Relaxed structures: P63mc ZnO(11-20) on I-42d CuBSe2(101)

2 cells of ZnO(11-20) on 2 of CuBSe2(101), with [0001] along [010]; the film is strained by +1.4% and −1.8% in the plane and +0.4% along its normal. The learned potential PET-MAD placed the film on the substrate, for up to three pairs of terminations. DFT then relaxed up to 6 Å on each side of the interface, with the rest of the substrate held and the rest of the film rigid, and the same atoms of each slab alone.

The interface (16 B, 16 Cu, 56 O, 32 Se and 56 Zn atoms), relaxed in r2SCAN+rVV10:
176
Lattice="5.2733 0 0 0 10.9908 0 0 0 53.76" pbc="T T F"
Se 3.919 0.525 6.993
Se 1.282 6.02 6.993
Se 3.727 3.812 7.691
Se 1.09 9.307 7.691
B 2.926 1.992 7.877
B 0.29 7.487 7.877
B 2.629 5.412 8.411
B 5.266 10.907 8.411
Se 1.237 1.632 8.807
Se 3.874 7.128 8.807
Cu 5.215 3.471 9.539
Cu 2.579 8.966 9.539
Se 1.568 5.069 10.165
Se 4.205 10.565 10.165
Cu 2.64 1.29 10.698
Cu 0.004 6.785 10.698
Se 3.953 3.096 11.514
Se 1.316 8.592 11.514
B 2.634 4.658 11.89
B 5.271 10.153 11.89
Se 1.075 0.86 12.458
Se 3.712 6.356 12.458
B 0 2.55 13.036
B 2.637 8.046 13.036
Se 1.318 4.124 13.401
Se 3.955 9.619 13.401
Cu 2.637 0.435 14.193
Cu 0 5.931 14.193
Se 4.198 2.125 14.771
Se 1.562 7.621 14.771
Cu 2.637 3.815 15.349
Cu 0 9.311 15.349
Se 1.318 0.127 16.141
Se 3.955 5.622 16.141
B 0 1.7 16.506
B 2.637 7.196 16.506
Se 1.075 3.39 17.084
Se 3.712 8.886 17.084
B 0 5.08 17.663
B 2.637 10.576 17.663
Se 3.955 1.159 18.028
Se 1.318 6.654 18.028
Cu 2.637 2.965 18.819
Cu 0 8.461 18.819
Se 4.218 4.652 19.399
Se 1.57 10.153 19.391
Cu 5.212 0.79 19.997
Cu 2.569 6.253 19.993
Se 1.281 2.598 20.717
Se 3.904 8.077 20.702
B 0.006 4.185 21.145
B 2.643 9.686 21.112
Se 3.722 0.372 21.786
Se 1.119 5.844 21.81
B 2.596 2.13 22.227
B 5.215 7.511 22.19
Se 1.182 9.201 22.533
Se 3.866 3.735 22.58
Cu 5.122 0.08 23.691
Se 1.734 1.6 24.028
Cu 2.21 6.008 24.132
Se 4.392 7.248 24.061
Cu 2.597 8.654 24.205
Cu 4.912 2.631 24.415
O 1.054 5.264 25.588
O 3.668 3.505 25.738
Zn 4.341 5.31 25.715
O 0.152 10.74 25.74
Zn 3.498 10.98 25.691
Zn 1.699 3.443 25.755
Zn 0.815 8.961 25.85
O 2.772 9.211 26.057
Zn 1.132 0.692 27.24
O 3.393 6.174 27.248
O 0.754 2.61 27.305
Zn 1.415 6.178 27.294
Zn 3.771 8.089 27.332
O 3.119 0.849 27.384
Zn 4.053 2.587 27.409
O 0.48 7.927 27.417
O 0.712 5.305 28.91
Zn 4.014 5.341 28.932
Zn 1.218 8.949 28.945
O 0.547 10.8 28.901
Zn 3.836 10.813 28.908
Zn 1.376 3.453 28.967
O 3.34 3.498 28.977
O 3.188 8.963 28.985
Zn 1.269 0.692 30.525
O 0.645 2.556 30.549
O 3.283 6.204 30.537
O 3.242 0.712 30.556
Zn 3.946 2.547 30.579
Zn 1.31 6.208 30.554
O 0.613 8.047 30.572
Zn 3.919 8.059 30.564
Zn 1.286 3.466 32.171
O 3.264 3.459 32.17
O 0.627 5.319 32.171
Zn 3.923 5.312 32.17
Zn 1.286 8.961 32.171
O 3.264 8.954 32.17
O 0.627 10.814 32.171
Zn 3.923 10.808 32.17
Zn 1.286 0.718 33.794
O 3.264 0.711 33.793
O 0.627 2.571 33.794
Zn 3.923 2.564 33.794
Zn 1.286 6.214 33.794
O 3.264 6.207 33.793
O 0.627 8.066 33.794
Zn 3.923 8.06 33.794
Zn 1.286 3.466 35.417
O 3.264 3.459 35.416
O 0.627 5.319 35.417
Zn 3.923 5.312 35.417
Zn 1.286 8.961 35.417
O 3.264 8.954 35.416
O 0.627 10.814 35.417
Zn 3.923 10.808 35.417
Zn 1.286 0.718 37.04
O 3.264 0.711 37.04
O 0.627 2.571 37.041
Zn 3.923 2.564 37.04
Zn 1.286 6.214 37.04
O 3.264 6.207 37.04
O 0.627 8.066 37.041
Zn 3.923 8.06 37.04
Zn 1.286 3.466 38.663
O 3.264 3.459 38.663
O 0.627 5.319 38.664
Zn 3.923 5.312 38.663
Zn 1.286 8.961 38.663
O 3.264 8.954 38.663
O 0.627 10.814 38.664
Zn 3.923 10.808 38.663
Zn 1.286 0.718 40.287
O 3.264 0.711 40.286
O 0.627 2.571 40.287
Zn 3.923 2.564 40.286
Zn 1.286 6.214 40.287
O 3.264 6.207 40.286
O 0.627 8.066 40.287
Zn 3.923 8.06 40.286
Zn 1.286 3.466 41.91
O 3.264 3.459 41.909
O 0.627 5.319 41.91
Zn 3.923 5.312 41.91
Zn 1.286 8.961 41.91
O 3.264 8.954 41.909
O 0.627 10.814 41.91
Zn 3.923 10.808 41.91
Zn 1.298 0.737 43.505
O 3.272 0.696 43.538
Zn 3.935 2.547 43.506
O 0.636 2.589 43.539
Zn 1.298 6.232 43.505
O 3.272 6.192 43.538
Zn 3.935 8.043 43.506
O 0.636 8.084 43.539
O 3.258 3.433 45.143
O 0.621 5.351 45.144
O 3.258 8.929 45.143
O 0.621 10.847 45.144
Zn 1.289 3.515 45.19
Zn 3.926 5.269 45.192
Zn 1.289 9.011 45.19
Zn 3.926 10.764 45.192
Zn 1.434 0.952 46.527
Zn 4.073 2.34 46.529
Zn 1.434 6.447 46.527
Zn 4.073 7.835 46.529
O 3.253 0.677 46.768
O 0.618 2.618 46.77
O 3.253 6.172 46.768
O 0.618 8.113 46.77

The strained slab of P63mc ZnO(11-20) alone (56 O and 56 Zn atoms), relaxed in r2SCAN+rVV10:
112
Lattice="5.2733 0 0 0 10.9908 0 0 0 34.56" pbc="T T F"
O 3.232 3.41 6.743
O 0.594 5.348 6.742
O 3.232 8.905 6.743
O 0.593 10.844 6.741
Zn 1.413 3.684 6.985
Zn 4.049 5.074 6.987
Zn 1.414 9.18 6.985
Zn 4.049 10.57 6.987
Zn 1.262 0.753 8.319
Zn 3.899 2.507 8.319
Zn 1.262 6.248 8.319
Zn 3.9 8.003 8.319
O 3.232 0.673 8.372
O 0.596 2.59 8.369
O 3.232 6.168 8.372
O 0.596 8.085 8.369
O 3.247 3.431 9.973
Zn 1.271 3.472 10.008
O 0.61 5.324 9.972
Zn 3.908 5.281 10.008
O 3.248 8.926 9.973
Zn 1.271 8.967 10.008
O 0.611 10.82 9.972
Zn 3.908 10.777 10.008
Zn 1.263 0.707 11.599
O 3.24 0.698 11.608
Zn 3.9 2.548 11.597
O 0.603 2.559 11.605
Zn 1.263 6.203 11.598
O 3.24 6.194 11.607
Zn 3.9 8.043 11.597
O 0.604 8.055 11.606
O 3.245 3.445 13.219
Zn 1.267 3.452 13.22
O 0.608 5.305 13.22
Zn 3.904 5.298 13.219
Zn 1.267 8.947 13.22
O 3.245 8.941 13.219
O 0.608 10.8 13.22
Zn 3.904 10.794 13.219
Zn 1.267 0.704 14.843
O 3.245 0.698 14.842
O 0.608 2.557 14.843
Zn 3.904 2.551 14.843
Zn 1.267 6.2 14.843
O 3.245 6.193 14.842
Zn 3.904 8.046 14.843
O 0.608 8.052 14.843
O 3.245 3.445 16.465
Zn 1.267 3.452 16.466
O 0.608 5.305 16.466
Zn 3.904 5.298 16.466
Zn 1.267 8.947 16.466
O 3.245 8.941 16.465
O 0.608 10.8 16.466
Zn 3.904 10.794 16.466
Zn 1.267 0.704 18.089
O 3.245 0.698 18.089
O 0.608 2.557 18.09
Zn 3.904 2.551 18.089
Zn 1.267 6.2 18.089
O 3.245 6.193 18.089
Zn 3.904 8.046 18.089
O 0.608 8.052 18.09
O 3.245 3.445 19.712
Zn 1.267 3.452 19.712
O 0.608 5.305 19.713
Zn 3.904 5.298 19.712
Zn 1.267 8.947 19.712
O 3.245 8.941 19.712
O 0.608 10.8 19.713
Zn 3.904 10.794 19.712
Zn 1.267 0.704 21.336
O 3.245 0.698 21.335
O 0.608 2.557 21.336
Zn 3.904 2.551 21.335
Zn 1.267 6.2 21.336
O 3.245 6.193 21.335
Zn 3.904 8.046 21.335
O 0.608 8.052 21.336
O 3.245 3.445 22.958
Zn 1.267 3.452 22.959
O 0.608 5.305 22.959
Zn 3.904 5.298 22.959
Zn 1.267 8.947 22.959
O 3.245 8.941 22.958
O 0.608 10.8 22.959
Zn 3.904 10.794 22.959
Zn 1.28 0.723 24.554
O 3.253 0.682 24.587
Zn 3.916 2.533 24.555
O 0.617 2.575 24.588
Zn 1.28 6.218 24.554
O 3.253 6.178 24.587
Zn 3.916 8.029 24.555
O 0.617 8.07 24.588
O 3.239 3.419 26.192
Zn 1.27 3.501 26.239
O 0.602 5.337 26.193
Zn 3.907 5.255 26.241
O 3.239 8.915 26.192
Zn 1.27 8.997 26.239
O 0.602 10.833 26.193
Zn 3.907 10.75 26.241
Zn 1.416 0.938 27.576
Zn 4.055 2.326 27.578
Zn 1.416 6.434 27.576
Zn 4.055 7.821 27.578
O 3.234 0.663 27.817
O 0.599 2.604 27.819
O 3.234 6.158 27.817
O 0.599 8.099 27.819

The interface (16 B, 16 Cu, 56 O, 32 Se and 56 Zn atoms), relaxed in r2SCAN+rVV10:
176
Lattice="5.2733 0 0 0 10.9908 0 0 0 53.76" pbc="T T F"
Se 1.959 2.655 6.806
Se 4.596 8.151 6.806
Cu 0.083 1.523 7.076
Cu 2.72 7.018 7.076
Cu 0.25 3.924 7.858
Cu 2.887 9.419 7.858
Se 3.881 0.511 8.408
Se 1.244 6.006 8.408
B 2.577 2.156 8.707
B 5.213 7.652 8.707
Se 3.709 3.82 9.335
Se 1.072 9.315 9.335
B 0.003 0.025 9.905
B 2.639 5.52 9.905
Se 1.303 1.599 10.272
Se 3.94 7.095 10.272
Cu 5.271 3.41 11.061
Cu 2.634 8.906 11.061
Se 1.562 5.089 11.636
Se 4.199 10.585 11.636
Cu 2.637 1.285 12.211
Cu 0 6.781 12.211
Se 3.955 3.092 13.003
Se 1.318 8.588 13.003
B 2.637 4.666 13.368
B 0 10.161 13.368
Se 1.075 0.86 13.946
Se 3.712 6.356 13.946
B 0 2.55 14.524
B 2.637 8.046 14.524
Se 1.318 4.124 14.889
Se 3.955 9.619 14.889
Cu 2.637 0.435 15.681
Cu 0 5.931 15.681
Se 4.198 2.125 16.259
Se 1.562 7.621 16.259
Cu 2.637 3.815 16.838
Cu 0 9.311 16.838
Se 1.318 0.127 17.629
Se 3.955 5.622 17.629
B 0 1.7 17.994
B 2.637 7.196 17.994
Se 1.075 3.39 18.573
Se 3.712 8.886 18.573
B 5.265 5.075 19.143
B 2.629 10.587 19.144
Se 3.955 1.156 19.534
Se 1.281 6.67 19.486
Cu 2.626 2.955 20.32
Cu 5.215 8.44 20.438
Se 1.518 10.205 20.84
Se 4.213 4.629 20.875
Cu 2.593 6.216 21.361
Cu 5.244 0.909 21.544
Se 3.713 8.088 22.218
Se 1.336 2.716 22.279
B 0.059 4.317 22.607
B 2.574 9.84 22.591
B 0.216 7.781 22.925
Se 1.107 6.001 23.176
Se 3.668 0.419 23.273
B 2.601 2.224 23.889
Se 1.03 9.338 23.863
Se 4.09 3.778 24.187
O 2.149 2.01 25.159
Zn 0.323 2.45 25.726
Zn 3.256 0.427 25.87
Zn 3.652 6 25.949
O 2.919 7.722 25.899
O 0.254 6.027 25.992
Zn 1.03 7.755 26.006
O 5.074 0.701 26.182
Zn 3.482 8.692 27.437
O 0.231 3.261 27.527
O 2.867 5.036 27.503
Zn 0.906 5.114 27.511
O 0.175 8.734 27.494
O 2.665 10.526 27.459
Zn 0.696 10.614 27.457
Zn 3.622 3.341 27.812
Zn 3.441 0.376 29.077
Zn 0.829 2.251 29.114
O 2.802 2.254 29.122
Zn 3.497 6.009 29.142
Zn 0.832 7.829 29.107
O 2.808 7.828 29.112
O 0.123 0.442 29.181
O 0.19 5.963 29.156
O 0.171 3.178 30.73
Zn 0.839 5.033 30.744
O 2.818 5.028 30.718
Zn 3.46 8.687 30.749
Zn 0.821 10.514 30.749
O 2.79 10.536 30.734
Zn 3.474 3.176 30.774
O 0.156 8.671 30.751
O 0.159 0.421 32.359
Zn 3.454 0.428 32.36
Zn 0.818 2.274 32.359
O 2.795 2.281 32.36
O 0.159 5.917 32.359
Zn 3.454 5.923 32.36
Zn 0.818 7.77 32.359
O 2.795 7.776 32.36
O 0.159 3.169 33.982
Zn 3.454 3.176 33.983
Zn 0.818 5.022 33.983
O 2.795 5.029 33.983
O 0.159 8.664 33.982
Zn 3.454 8.671 33.983
Zn 0.818 10.517 33.983
O 2.795 10.524 33.983
O 0.159 0.421 35.605
Zn 3.454 0.428 35.606
Zn 0.818 2.274 35.606
O 2.795 2.281 35.606
O 0.159 5.917 35.605
Zn 3.454 5.923 35.606
Zn 0.818 7.77 35.606
O 2.795 7.776 35.606
O 0.159 3.169 37.229
Zn 3.454 3.176 37.229
Zn 0.818 5.022 37.229
O 2.795 5.029 37.23
O 0.159 8.664 37.229
Zn 3.454 8.671 37.229
Zn 0.818 10.517 37.229
O 2.795 10.524 37.23
O 0.159 0.421 38.852
Zn 3.454 0.428 38.852
Zn 0.818 2.274 38.852
O 2.795 2.281 38.853
O 0.159 5.917 38.852
Zn 3.454 5.923 38.852
Zn 0.818 7.77 38.852
O 2.795 7.776 38.853
O 0.159 3.169 40.475
Zn 3.454 3.176 40.476
Zn 0.818 5.022 40.475
O 2.795 5.029 40.476
O 0.159 8.664 40.475
Zn 3.454 8.671 40.476
Zn 0.818 10.517 40.475
O 2.795 10.524 40.476
O 0.159 0.421 42.098
Zn 3.454 0.428 42.099
Zn 0.818 2.274 42.098
O 2.795 2.281 42.099
O 0.159 5.917 42.098
Zn 3.454 5.923 42.099
Zn 0.818 7.77 42.098
O 2.795 7.776 42.099
O 0.167 3.154 43.727
Zn 3.466 3.194 43.694
Zn 0.83 5.005 43.695
O 2.804 5.047 43.728
O 0.167 8.649 43.727
Zn 3.466 8.69 43.694
Zn 0.83 10.5 43.695
O 2.804 10.542 43.728
O 0.153 0.396 45.332
O 2.789 2.313 45.333
O 0.153 5.891 45.332
O 2.789 7.809 45.333
Zn 3.457 0.477 45.379
Zn 0.821 2.231 45.381
Zn 3.457 5.973 45.379
Zn 0.821 7.726 45.381
Zn 3.602 3.41 46.716
Zn 0.968 4.797 46.718
Zn 3.602 8.905 46.716
Zn 0.968 10.293 46.718
O 0.148 3.134 46.957
O 2.786 5.075 46.959
O 0.148 8.63 46.957
O 2.786 10.571 46.959
